Relaxed structures from a DFT study of gaseous MoClI; name: chloroiodomolybdenum

They can include metastable forms and fragments. An ion may have rearranged or come apart. Learned potentials proposed many of the starting structures.

The neutral form of MoClI (1 Cl, 1 I and 1 Mo atoms, quintet), relaxed in ωB97X-D3(BJ):
3
pbc="F F F"
Mo -0.136 -0.08 0.686
Cl 2.11 -0.146 0.411
I -1.974 0.226 -1.096

The cation of MoClI (1 Cl, 1 I and 1 Mo atoms, charge +1, quartet), relaxed in ωB97X-D3(BJ):
3
pbc="F F F"
Mo -0.14 -0.101 0.685
Cl 2.003 -0.125 0.368
I -1.863 0.226 -1.053

The anion of MoClI (1 Cl, 1 I and 1 Mo atoms, charge -1, sextet), relaxed in ωB97X-D3(BJ):
3
pbc="F F F"
Mo 0.092 -0.008 0.042
Cl 2.31 -0.243 0.99
I -2.402 0.251 -1.032
